Relaxed structures: Pm-3n Nb3Sn(111) on Im-3m K(111)

1 cell of Nb3Sn(111) on 1 of K(111), with [01-1] along [10-1]; the film is strained by +0.2% and +0.2% in the plane and −0.2% along its normal. The learned potential PET-MAD placed the film on the substrate, for up to three pairs of terminations. DFT then relaxed up to 6 Å on each side of the interface, with the rest of the substrate held and the rest of the film rigid, and the same atoms of each slab alone.

The interface (8 K, 24 Nb and 8 Sn atoms), relaxed in r2SCAN+rVV10:
40
Lattice="7.501 0 0 -3.7505 6.4961 0 0 0 35.84" pbc="T T F"
K -0.007 4.329 7.05
K 3.741 6.492 8.375
K 3.743 2.161 9.701
K -0.005 4.328 11.457
K 7.489 0 12.556
K 0.929 6.456 15.646
K 1.279 2.482 15.653
K -2.331 4.158 15.663
Sn 7.456 0.034 17.659
Nb 2.927 0.676 18.553
Nb 5.41 2.286 18.561
Nb 2.767 3.639 18.558
Sn -0.054 4.363 19.042
Nb 5.525 0.13 19.902
Nb 0.994 1.646 19.909
Nb 4.564 4.818 19.911
Sn 3.693 2.197 20.85
Nb -0.996 2.716 21.364
Nb 1.838 4.374 21.378
Nb -1.012 5.996 21.368
Sn 7.442 0.036 22.19
Nb 4.644 0.514 22.961
Nb 1.754 2.217 22.958
Nb 4.67 3.87 22.959
Sn -0.061 4.364 23.7
Nb 1.855 0.034 24.415
Nb 6.479 1.694 24.415
Nb 2.73 4.869 24.418
Sn 3.69 2.199 25.221
Nb 0.899 2.777 26.06
Nb -1.917 4.329 26.059
Nb 0.837 5.988 26.062
Sn 7.442 0.036 26.49
Nb 2.649 0.61 27.534
Nb 5.582 2.09 27.537
Nb 2.837 3.9 27.538
Sn -0.059 4.366 28.441
Nb 0.676 1.541 28.801
Nb -2.876 5.142 28.803
Nb 2.019 6.417 28.799

The slab of Im-3m K(111) alone (8 K atoms), relaxed in r2SCAN+rVV10:
8
Lattice="7.501 0 0 -3.7505 6.4961 0 0 0 24" pbc="T T F"
K -0.007 4.329 6.935
K 3.741 6.492 8.26
K 3.743 2.161 9.586
K -0.005 4.328 11.343
K 3.75 6.489 12.668
K 3.763 2.17 14.399
K 0.027 4.361 15.82
K 0.025 0.05 17.065

The strained slab of Pm-3n Nb3Sn(111) alone (24 Nb and 8 Sn atoms), relaxed in r2SCAN+rVV10:
32
Lattice="7.501 0 0 -3.7505 6.4961 0 0 0 25.6" pbc="T T F"
Sn 7.446 0.03 7.319
Nb 2.953 0.648 8.124
Nb 5.426 2.321 8.132
Nb 2.736 3.622 8.121
Sn -0.051 4.363 8.706
Nb 5.522 0.14 9.478
Nb 1.004 1.64 9.479
Nb 4.557 4.812 9.483
Sn 3.695 2.198 10.424
Nb -0.994 2.7 10.965
Nb 1.853 4.383 10.974
Nb -1.024 6.005 10.966
Sn 7.445 0.036 11.778
Nb 4.646 0.52 12.543
Nb 1.763 2.218 12.54
Nb 4.672 3.867 12.539
Sn -0.057 4.364 13.286
Nb 1.859 0.034 14.001
Nb 6.483 1.694 14.001
Nb 2.734 4.868 14.003
Sn 3.694 2.199 14.806
Nb 0.902 2.777 15.646
Nb -1.913 4.329 15.645
Nb 0.841 5.988 15.648
Sn 7.445 0.035 16.076
Nb 2.653 0.61 17.12
Nb 5.586 2.09 17.123
Nb 2.84 3.9 17.124
Sn -0.056 4.366 18.027
Nb 0.679 1.541 18.387
Nb -2.872 5.142 18.389
Nb 2.023 6.416 18.385

The interface (8 K, 24 Nb and 8 Sn atoms), relaxed in r2SCAN+rVV10:
40
Lattice="7.501 0 0 -3.7505 6.4961 0 0 0 36" pbc="T T F"
K -0.007 4.329 6.534
K 3.741 6.492 7.859
K 3.743 2.161 9.185
K -0.005 4.328 10.941
K 3.76 6.477 12.156
K 3.823 2.096 14.443
K 0.083 4.253 15.324
K -3.658 6.409 16.325
Nb 3.248 0.537 18.235
Nb 5.48 2.315 18.239
Nb 2.827 3.352 18.231
Sn 0.101 4.232 18.827
Nb 5.709 0.034 19.584
Nb 1.158 1.47 19.586
Nb 4.67 4.695 19.583
Sn 3.846 2.066 20.563
Nb -0.839 2.575 21.079
Nb 1.996 4.249 21.082
Nb -0.868 5.869 21.077
Sn -3.654 6.397 21.877
Nb 4.803 0.389 22.659
Nb 1.918 2.075 22.661
Nb 4.818 3.732 22.66
Sn 0.096 4.229 23.383
Nb -0.842 1.523 24.146
Nb 2.907 4.768 24.146
Nb -1.778 6.394 24.144
Sn 3.847 2.063 24.92
Nb 1.048 2.615 25.721
Nb -1.779 4.213 25.718
Nb 1.019 5.859 25.72
Sn -3.654 6.396 26.29
Nb 2.815 0.464 27.231
Nb 5.74 1.974 27.235
Nb 2.978 3.755 27.237
Sn 0.097 4.23 28.001
Nb 0.896 1.447 28.574
Nb -2.717 4.925 28.573
Nb 2.104 6.32 28.57
Sn 3.838 2.063 29.475

The strained slab of Pm-3n Nb3Sn(111) alone (24 Nb and 8 Sn atoms), relaxed in r2SCAN+rVV10:
32
Lattice="7.501 0 0 -3.7505 6.4961 0 0 0 25.6" pbc="T T F"
Nb 3.207 0.555 7.193
Nb 5.495 2.265 7.196
Nb 2.871 3.393 7.194
Sn 0.105 4.234 7.675
Nb 5.705 0.04 8.525
Nb 1.175 1.476 8.525
Nb 4.679 4.684 8.525
Sn 3.854 2.067 9.511
Nb -0.834 2.582 9.968
Nb 2 4.243 9.974
Nb -0.856 5.87 9.969
Sn -3.648 6.397 10.803
Nb 4.813 0.38 11.583
Nb 1.914 2.075 11.586
Nb 4.829 3.739 11.587
Sn 0.101 4.228 12.3
Nb -0.836 1.522 13.063
Nb 2.912 4.767 13.063
Nb -1.773 6.394 13.062
Sn 3.853 2.062 13.837
Nb 1.053 2.615 14.639
Nb -1.773 4.213 14.635
Nb 1.025 5.859 14.638
Sn -3.648 6.395 15.207
Nb 2.821 0.463 16.148
Nb 5.745 1.973 16.153
Nb 2.984 3.755 16.154
Sn 0.103 4.229 16.918
Nb 0.902 1.446 17.491
Nb -2.711 4.924 17.49
Nb 2.11 6.319 17.488
Sn 3.843 2.062 18.392
